Relaxed point defects in LaZnPO (P4/nmm)

Each is one defect in a periodic cell, named by the atoms that it adds and removes. Nearby atoms may have rearranged, and its site needn't be the most stable one. Unless it was free, the lattice is the bulk crystal's, which may come from another functional.

Zn in place of one O atom (La16O15P16Zn17, charge +4), loosely relaxed in r2SCAN:
64
Lattice="-8.0571 -8.0571 0 8.0571 -8.0571 0 0 -8.0571 8.9415" pbc="T T T"
O -0.974 -11.107 0.018
O 1.015 -9.087 0.044
O -3.097 -8.964 0.011
O 3.038 -7.049 0.021
O -3.096 -5.135 0.01
O 1.015 -5.012 0.042
O -0.975 -2.994 0.016
O -0.979 -7.049 0.072
La 1.052 -11.111 1.222
La 5.051 -7.049 1.209
La 1.05 -2.99 1.221
La -3.032 -11.061 1.266
La 5.025 -11.095 1.267
La 1.057 -7.05 1.297
La -2.864 -7.049 1.372
La 0.886 -15.108 1.766
P -5.009 -13.064 3.001
P 3.014 -13.13 3.04
P -1.014 -9.081 3.013
P 3.048 -9.092 3
P -5.042 -9.03 3.041
P -1.015 -5.019 3.013
P -0.997 -17.11 3.062
P -0.995 -13.105 3.064
Zn -4.929 -15.107 4.387
Zn -7.034 -13.003 4.389
Zn 1.024 -9.152 4.388
Zn -1.07 -7.05 4.439
Zn -0.997 -19.136 4.476
Zn 1.02 -17.14 4.535
Zn -3.014 -13.095 4.462
Zn 1.023 -13.077 4.537
Zn 5.034 -13.102 4.463
Zn -5.032 -11.058 4.463
Zn -0.995 -11.079 4.475
Zn 3.023 -11.1 4.459
Zn -3.021 -9.056 4.463
Zn 5.041 -9.062 4.46
Zn -1.037 -15.11 4.582
Zn 3.042 -15.11 4.557
P 1.044 -7.049 5.684
P 1.011 -19.146 5.934
P 5.056 -15.108 5.938
P -3.006 -11.07 5.894
P 1.012 -11.068 5.933
P 5.048 -11.088 5.893
P -3.057 -15.108 5.957
P 0.999 -15.109 5.951
La -4.902 -17.323 7.519
La -4.902 -12.892 7.517
La -1.153 -21.04 7.642
La -1.152 -9.175 7.643
La -0.976 -17.09 7.744
La 2.996 -17.081 7.698
La -0.976 -13.123 7.74
La 2.995 -13.132 7.696
Zn -7.149 -15.108 7.883
O 7.136 -15.107 8.833
O 1.297 -21.525 8.908
O -3.02 -21.133 8.936
O 3.027 -19.149 8.907
O 5.037 -17.137 8.937
O -6.76 -16.747 8.909
O 3.026 -11.066 8.906

Zn in place of one O atom (La16O15P16Zn17, charge +3, atomic moments summing to 0.5 μB), loosely relaxed in r2SCAN:
64
Lattice="-8.0571 -8.0571 0 8.0571 -8.0571 0 0 -8.0571 8.9415" pbc="T T T"
O -0.956 -15.106 0.038
O -3.017 -13.089 0.009
O -0.971 -11.117 0.015
O 1.021 -9.084 0.032
O 5.04 -9.068 0.007
O -0.993 -7.05 0.05
O 3.029 -7.05 0.021
O 1.021 -5.016 0.031
O -0.971 -2.984 0.015
La 1.048 -11.117 1.214
La 1.049 -2.982 1.212
La -3.013 -11.079 1.269
La 5.043 -11.077 1.268
La -2.923 -7.051 1.296
La 5.027 -7.051 1.252
La 1.037 -7.05 1.278
La 0.819 -15.107 1.706
P -5.019 -13.074 3.007
P 3.004 -13.129 3.016
P -1.024 -9.075 3.004
P 3.034 -9.084 3.007
P -5.054 -9.029 3.015
P -1.027 -5.023 3.004
P -1.007 -17.121 3.071
P -1.008 -13.097 3.072
Zn -4.973 -15.107 4.422
Zn -7.041 -13.013 4.392
Zn -5.029 -11.05 4.446
Zn 3.024 -11.108 4.447
Zn 1.015 -9.142 4.397
Zn -1.105 -7.048 4.417
Zn -0.994 -19.15 4.488
Zn 1.019 -17.136 4.523
Zn 3.022 -15.109 4.527
Zn -3.026 -13.091 4.468
Zn 1.018 -13.08 4.52
Zn 5.023 -13.106 4.457
Zn -0.994 -11.064 4.485
Zn -3.033 -9.051 4.453
Zn 5.029 -9.066 4.465
Zn -1.05 -15.111 4.581
P 0.978 -7.048 5.701
P 1.025 -19.141 5.923
P -3.057 -15.108 5.95
P 0.998 -15.107 5.942
P 5.033 -15.109 5.928
P -3 -11.057 5.892
P 1.023 -11.076 5.923
P 5.054 -11.098 5.892
La -4.873 -17.332 7.526
La -4.873 -12.881 7.527
La -1.075 -21.128 7.703
La -0.96 -17.115 7.735
La 3.019 -17.08 7.706
La -0.962 -13.101 7.736
La 3.021 -13.135 7.706
La -1.074 -9.086 7.705
Zn -6.729 -15.105 7.907
O 1.14 -21.41 8.884
O -5.018 -19.132 8.922
O 3.037 -19.139 8.924
O -3.061 -17.07 8.936
O -6.916 -16.859 8.883
O -3.062 -13.144 8.937

Zn in place of one P atom (La16O16P15Zn17, charge -1), relaxed in r2SCAN:
64
Lattice="-8.0571 -8.0571 0 8.0571 -8.0571 0 0 -8.0571 8.9415" pbc="T T T"
O -0.991 -15.115 0.04
O 1.015 -13.109 0.034
O -5.04 -11.067 0.007
O -7.043 -9.062 0.02
O -3.031 -9.056 0.018
O -5.033 -7.054 0.028
La -3.01 -11.081 1.244
La 1.005 -11.079 1.244
La 5.029 -11.065 1.224
La 1.007 -7.055 1.19
La -3.005 -7.039 1.229
La 5.032 -7.045 1.244
La 0.997 -3.035 1.217
La 1.009 -15.109 1.317
P -1.063 -12.994 2.928
P -1.033 -17.131 3.043
P -5.057 -13.049 3.008
P 3.066 -13.01 2.981
P -1.04 -9.016 3.009
P 3 -9.013 3.002
P -0.986 -5.035 2.992
P -5.166 -8.92 3.236
Zn -3.004 -13.091 4.403
Zn 5.064 -13.079 4.427
Zn -1.009 -11.069 4.423
Zn 3.001 -11.06 4.439
Zn 0.998 -9.079 4.45
Zn 5.025 -9.044 4.442
Zn -5.042 -15.096 4.478
Zn 0.973 -13.18 4.506
Zn -5.062 -11.077 4.504
Zn 7.027 -11.122 4.463
Zn -3.036 -9.022 4.487
Zn -0.961 -7.045 4.482
Zn 1.013 -5.117 4.452
Zn 0.873 -17.308 4.64
Zn -0.967 -15.06 4.578
Zn 3.115 -14.918 4.649
P 0.98 -19.327 5.95
Zn 1.089 -15.244 5.876
P -3.061 -15.087 5.886
P 5.178 -15.069 5.936
P -3.017 -11.077 5.891
P 0.997 -11.084 5.875
P 5.02 -11.071 5.892
P 1.033 -7.112 5.919
La -1.031 -13.076 7.637
La -0.985 -21.171 7.713
La -1.013 -17.154 7.667
La -5.035 -17.112 7.711
La 3.036 -17.139 7.661
La -5.044 -13.107 7.706
La 3.066 -13.08 7.661
La -0.992 -9.05 7.705
O -3.021 -21.143 8.936
O -1.012 -19.137 8.931
O 3.023 -19.143 8.927
O 1.003 -17.127 8.921
O 5.046 -17.113 8.928
O -0.996 -15.105 8.862
O 3.027 -15.103 8.914
O -3.01 -13.096 8.921
O 1.008 -13.107 8.855
O -1 -11.087 8.916

Zn in place of one La atom (La15O16P16Zn17, charge -1), loosely relaxed in r2SCAN:
64
Lattice="-8.0571 -8.0571 0 8.0571 -8.0571 0 0 -8.0571 8.9415" pbc="T T T"
O -3.018 -13.089 0.025
O -5.032 -11.077 0.031
O -1.003 -11.077 0.025
O 3.027 -11.076 0.03
O -3.02 -9.059 0.025
O 5.038 -9.062 0.025
O -3.02 -5.035 0.026
O -1.002 -3.02 0.026
O 1.009 -9.074 0.061
O -1.015 -7.045 0.066
O 3.039 -7.046 0.065
O 1.007 -5.021 0.061
Zn 1.01 -15.107 0.201
La 1.008 -11.178 1.248
La 1.009 -2.916 1.25
La -3.021 -11.074 1.271
La 5.039 -11.075 1.273
La -3.126 -7.048 1.25
La 1.012 -7.049 1.29
La 5.141 -7.047 1.251
P -5.01 -9.082 3.05
P -1.03 -17.135 3.051
P -5.03 -13.083 3.061
P -1.029 -13.073 3.052
P 3.045 -13.07 3.052
P -1.013 -9.068 3.064
P 3.029 -9.071 3.061
P -1.012 -5.028 3.062
Zn 1.01 -17.094 4.423
Zn 1.01 -13.116 4.429
Zn -1.023 -19.114 4.503
Zn -3.007 -17.13 4.487
Zn -5.017 -15.105 4.489
Zn -0.992 -15.105 4.459
Zn 3.002 -15.106 4.453
Zn -7.046 -13.071 4.473
Zn -3.007 -13.076 4.485
Zn 5.026 -13.075 4.484
Zn -5.021 -11.058 4.504
Zn -1.023 -11.096 4.507
Zn 3.036 -11.096 4.507
Zn -3.032 -9.075 4.487
Zn 1.011 -9.08 4.469
Zn -1.027 -7.048 4.495
P 1.007 -19.117 5.928
P -3.009 -15.104 5.933
P 1.008 -15.106 5.921
P 5.021 -15.103 5.933
P 1.008 -11.09 5.928
P 1.011 -7.048 5.924
P -3.023 -11.077 5.979
P 5.037 -11.074 5.978
La -1.037 -21.112 7.671
La -4.994 -17.156 7.673
La 3.013 -17.103 7.749
La -4.995 -13.055 7.673
La -0.99 -13.104 7.744
La 3.013 -13.104 7.749
La -1.038 -9.099 7.671
La -0.988 -17.103 7.75
O 1.01 -21.16 8.855
O -5.051 -15.105 8.862
O 7.067 -15.106 8.858
O 1.01 -9.052 8.854

One O vacancy (La32O31P32Zn32, charge +2), relaxed in r2SCAN:
127
Lattice="8.0571 8.0571 -8.9415 8.0571 -8.0571 -8.9415 -8.0571 8.0571 -8.9415" pbc="T T T"
P 7.044 7.052 -23.787
Zn 7.062 5.021 -22.365
Zn 5.028 7.057 -22.342
Zn 7.046 9.064 -22.33
Zn 5.028 11.072 -22.342
P 5.034 5.037 -20.919
P 9.063 5.041 -20.915
P 5.032 9.065 -20.904
La 3.021 3.182 -19.295
La 7.027 2.992 -19.123
La 11.078 3.022 -19.14
La 7.035 7.041 -19.112
La 3.021 7.083 -19.129
La 3.021 11.045 -19.129
O 11.077 1.007 -17.889
O 1.159 2.869 -17.88
O 4.882 2.868 -17.88
O 9.049 3.011 -17.9
O 3.021 5.029 -17.934
O 6.995 4.981 -17.882
O 11.077 5.023 -17.882
O 1.017 7.034 -17.862
O 5.025 7.034 -17.861
O 9.045 7.031 -17.882
O 3.021 9.064 -17.877
O 7.038 9.064 -17.887
O 1.017 11.094 -17.862
O 7.043 1.007 -17.833
La 9.055 5.02 -16.653
La 9.096 1.007 -16.634
La 13.059 1.007 -16.635
La 1.034 5.013 -16.642
La 5.006 5.012 -16.642
La 1.005 9.064 -16.626
La 5.037 9.064 -16.625
La 1.036 13.115 -16.642
La 0.846 1.007 -16.467
La 5.196 1.006 -16.467
P 3.021 -0.971 -14.872
P 11.078 -1.005 -14.857
P 3.021 2.985 -14.872
P 11.078 3.017 -14.858
P 3.021 7.04 -14.856
P -1.012 7.05 -14.854
P 7.054 7.05 -14.853
P -1.012 11.077 -14.854
P 3.021 11.087 -14.856
P 7.054 -1.005 -14.845
P -1.013 3.018 -14.846
P 7.055 3.018 -14.845
Zn 11.078 -3.02 -13.452
Zn 11.078 5.034 -13.452
Zn 3.021 -3.016 -13.431
Zn 7.036 -3.036 -13.423
Zn 1.01 -1.005 -13.385
Zn 5.033 -1.005 -13.384
Zn 9.072 -1 -13.4
Zn 3.021 1.007 -13.39
Zn 7.053 1.007 -13.388
Zn 11.078 1.007 -13.421
Zn 1.01 3.021 -13.384
Zn 5.033 3.021 -13.384
Zn 9.072 3.015 -13.401
Zn -0.995 5.049 -13.423
Zn 3.021 5.029 -13.431
Zn 7.036 5.05 -13.422
Zn -3.022 7.056 -13.42
Zn 1.007 7.051 -13.401
Zn 5.035 7.051 -13.401
Zn -1.008 9.064 -13.418
Zn 3.021 9.064 -13.421
Zn -3.022 11.073 -13.42
Zn 1.007 11.078 -13.401
P 5.036 -3.017 -11.972
P 9.065 -3.02 -11.978
P 1.004 1.008 -11.955
P 5.038 1.008 -11.955
P 9.067 1.008 -11.963
P -3.023 5.035 -11.978
P 1.006 5.032 -11.973
P 5.035 5.032 -11.972
P 9.065 5.034 -11.977
P -3.053 9.065 -11.953
P 0.999 9.065 -11.967
P 5.044 9.065 -11.967
La -5.036 6.888 -10.356
La 7.072 -5.065 -10.181
La 3.021 -1.014 -10.175
La 7.065 -1.016 -10.171
La -1.023 3.031 -10.171
La 3.021 3.029 -10.175
La 7.065 3.031 -10.171
La 3.021 7.049 -10.198
La -1.03 7.079 -10.181
La 7.072 7.079 -10.181
O 5.049 -5.047 -8.96
O -5.036 5.042 -8.993
O 0.992 7.061 -8.959
O 5.05 7.061 -8.959
O 7.056 -7.05 -8.891
O 7.104 -3.076 -8.942
O 5.053 -1.026 -8.941
O 3.021 1.007 -8.943
O 7.062 1.007 -8.946
O -3.032 3.037 -8.92
O 0.988 3.04 -8.94
O 5.053 3.04 -8.94
O 3.021 5.048 -8.939
O -1.062 5.091 -8.942
O 7.104 5.091 -8.941
O -6.897 7.202 -8.939
O -3.176 7.203 -8.94
La 5.043 -3.037 -7.713
La 1 1.007 -7.708
La 5.042 1.007 -7.709
La -3.051 5.059 -7.701
La 0.998 5.052 -7.711
La 5.043 5.051 -7.711
P 3.021 -1.01 -5.926
P -1.003 3.02 -5.912
P 3.021 3.023 -5.927
Zn 1.007 -1.002 -4.478
Zn -1.006 1.007 -4.475
Zn 3.021 1.007 -4.508
Zn -3.022 3.021 -4.459
Zn 1.008 3.016 -4.479
P 1.038 1.008 -3.011

One Zn vacancy (La32O32P32Zn31, charge -2), relaxed in r2SCAN:
127
Lattice="8.0571 8.0571 -8.9415 8.0571 -8.0571 -8.9415 -8.0571 8.0571 -8.9415" pbc="T T T"
P 7.054 7.069 -23.788
Zn 7.099 5.084 -22.363
Zn 5.05 7.062 -22.357
P 5.039 5.043 -20.918
P 9.079 5.05 -20.923
P 4.995 9.065 -20.905
La 3.021 3.023 -19.118
La 7.05 3.026 -19.116
La 11.078 3.028 -19.13
La 3.022 7.056 -19.126
La 7.047 7.06 -19.131
La 3.021 11.073 -19.126
O 3.021 1.008 -17.888
O 7.044 1.007 -17.879
O 11.078 1.007 -17.887
O 1.009 3.022 -17.882
O 5.033 3.022 -17.881
O 9.065 3.022 -17.884
O 13.09 3.022 -17.884
O 3.021 5.041 -17.899
O 7.051 5.033 -17.881
O 1.012 7.054 -17.879
O 5.03 7.055 -17.878
O 3.022 9.065 -17.882
O 7.043 9.065 -17.862
O 1.012 11.075 -17.879
O 5.03 11.075 -17.881
O 3.021 13.088 -17.9
La 1.025 1.007 -16.609
La 5.016 1.007 -16.608
La 9.057 1.007 -16.641
La 13.099 1.007 -16.642
La 1.017 5.035 -16.629
La 5.023 5.035 -16.63
La 9.062 5.036 -16.65
La 1.015 9.065 -16.632
La 5.03 9.067 -16.633
La 1.018 13.094 -16.63
P 3.021 -1.066 -14.91
P 11.078 -1.006 -14.862
P 11.078 3.02 -14.862
P 3.021 3.08 -14.91
P 3.021 7.085 -14.861
P 3.021 11.043 -14.86
P 7.045 -0.988 -14.847
P -1.003 3.001 -14.846
P 7.044 3.001 -14.847
P -1.007 7.041 -14.847
P 7.048 7.042 -14.847
P -1.006 11.086 -14.847
Zn 3.02 -3.01 -13.48
Zn 3.02 5.024 -13.479
Zn 7 -2.973 -13.423
Zn 11.078 -3.009 -13.421
Zn 9.049 -0.996 -13.416
Zn 1.171 -0.837 -13.401
Zn 4.871 -0.837 -13.401
Zn -1.001 1.007 -13.364
Zn 7.043 1.007 -13.365
Zn 11.078 1.007 -13.414
Zn 1.171 2.852 -13.4
Zn 4.872 2.852 -13.401
Zn -3.007 3.011 -13.416
Zn 9.049 3.01 -13.417
Zn -0.958 4.987 -13.422
Zn 6.999 4.987 -13.423
Zn 11.078 5.022 -13.421
Zn -3.01 7.032 -13.399
Zn 1.016 7.034 -13.391
Zn 5.026 7.034 -13.391
Zn 9.052 7.032 -13.399
Zn -1.002 9.064 -13.431
Zn 3.021 9.064 -13.43
Zn 7.045 9.064 -13.431
Zn -3.01 11.097 -13.399
Zn 1.016 11.095 -13.391
P 5.02 -3.008 -11.982
P 9.059 -3.014 -11.976
P 9.103 1.008 -11.964
P -3.018 5.029 -11.976
P 1.022 5.024 -11.982
P 5.02 5.023 -11.982
P 9.059 5.029 -11.976
P -3.021 9.065 -11.975
P 1.003 9.065 -11.968
P 5.039 9.065 -11.969
P 0.926 1.008 -11.902
P 5.116 1.008 -11.902
La 7.048 -5.032 -10.174
La 3.022 -0.989 -10.219
La 7.051 -0.996 -10.19
La -1.009 3.012 -10.19
La 3.021 3.005 -10.22
La 7.051 3.011 -10.189
La -1.008 7.045 -10.17
La 3.021 7.045 -10.189
La 7.049 7.047 -10.174
La -5.036 7.05 -10.178
O 3.021 -3.015 -8.952
O 3.02 5.03 -8.952
O 7.055 -7.05 -8.938
O 7.048 -3.023 -8.941
O 1.007 -1.004 -8.942
O 5.036 -1.003 -8.942
O 3.021 1.008 -8.942
O 7.057 1.007 -8.92
O 1.007 3.019 -8.942
O 5.035 3.019 -8.943
O -1.006 5.037 -8.939
O 7.048 5.039 -8.941
O -7.048 7.049 -8.94
O -3.025 7.049 -8.938
O 1.008 7.05 -8.942
O 5.033 7.05 -8.944
La 5.037 -3.021 -7.71
La 1.007 1.007 -7.705
La 5.035 1.008 -7.706
La -3.034 5.035 -7.688
La 1.005 5.036 -7.708
La 5.037 5.036 -7.709
P 3.021 -1.011 -5.909
P -1.008 3.029 -5.906
P 3.021 3.024 -5.908
Zn 3.021 1.007 -4.483
Zn -3.031 3.038 -4.45
Zn 0.995 3.04 -4.457
P 1.007 1.008 -3.034
